Relaxed structures from a DFT study of HF adsorbed on Ge(100)-(2×1), with one OH and one H on each dimer, and every OH on the same side of the row

They can include metastable forms and reference structures, such as a clean host or a free molecule. Learned potentials proposed many of the starting structures, and made any amorphous part.

A slab (Ge56H24O4), relaxed in r2SCAN+rVV10 with the first 32 atoms held:
84
Lattice="11.3135 0 0 0 11.3135 0 0 0 28" pbc="T T F"
H 3.679 0.85 5.012
H 9.329 0.845 5
H 4.81 1.982 5.005
H 10.466 1.981 5.005
H 0.845 3.673 5
H 6.507 3.678 5.011
H 1.98 4.81 5.005
H 7.639 4.811 5.005
H 3.673 6.502 5
H 9.335 6.507 5.012
H 4.809 7.638 5.005
H 10.467 7.639 5.005
H 0.85 9.335 5.012
H 6.502 9.33 5
H 1.982 10.467 5.005
H 7.637 10.466 5.005
Ge 2.828 0 5.94
Ge 8.485 0 5.94
Ge 0 2.828 5.94
Ge 5.657 2.828 5.94
Ge 2.828 5.657 5.94
Ge 8.485 5.657 5.94
Ge 0 8.485 5.94
Ge 5.657 8.485 5.94
Ge 1.414 1.414 7.354
Ge 7.071 1.414 7.354
Ge 4.243 4.243 7.354
Ge 9.899 4.243 7.354
Ge 1.414 7.071 7.354
Ge 7.071 7.071 7.354
Ge 4.243 9.899 7.354
Ge 9.899 9.899 7.354
Ge 11.293 0.021 8.761
Ge 2.807 2.849 8.76
Ge 8.507 2.81 8.76
Ge 0.018 5.635 8.76
Ge 5.636 5.678 8.761
Ge 2.85 8.467 8.76
Ge 8.464 8.506 8.761
Ge 5.675 11.292 8.76
Ge 4.242 1.414 10.092
Ge 7.076 4.248 10.092
Ge 9.898 7.07 10.092
Ge 1.42 9.905 10.092
Ge 9.899 1.415 10.249
Ge 1.41 4.239 10.249
Ge 4.242 7.072 10.249
Ge 7.067 9.896 10.249
Ge 5.673 2.818 11.45
Ge 2.833 0.001 11.47
Ge 8.489 5.658 11.47
Ge 0.017 8.475 11.45
Ge 8.481 0 11.699
Ge 11.31 2.828 11.711
Ge 2.825 5.656 11.699
Ge 5.653 8.484 11.711
Ge 1.482 1.345 13.021
Ge 7.002 1.482 13.014
Ge 4.321 4.167 12.977
Ge 9.825 4.313 13.018
Ge 7.139 7.001 13.021
Ge 1.346 7.139 13.014
Ge 9.978 9.824 12.978
Ge 4.169 9.97 13.018
Ge 3.386 2.303 14.241
Ge 6.189 5.112 14.248
Ge 9.043 7.96 14.241
Ge 0.533 10.768 14.248
Ge 5.147 0.509 14.275
Ge 7.971 3.337 14.278
Ge 10.804 6.166 14.275
Ge 2.314 8.993 14.278
H 5.511 0.153 15.725
H 8.334 2.971 15.726
H 11.168 5.81 15.725
H 2.677 8.628 15.726
O 0.103 -0.001 15.907
O 3.05 2.943 15.892
O 5.759 5.656 15.907
O 8.707 8.599 15.892
H 5.11 5.064 16.305
H 10.768 10.72 16.306
H 2.489 2.346 16.4
H 8.146 8.002 16.4
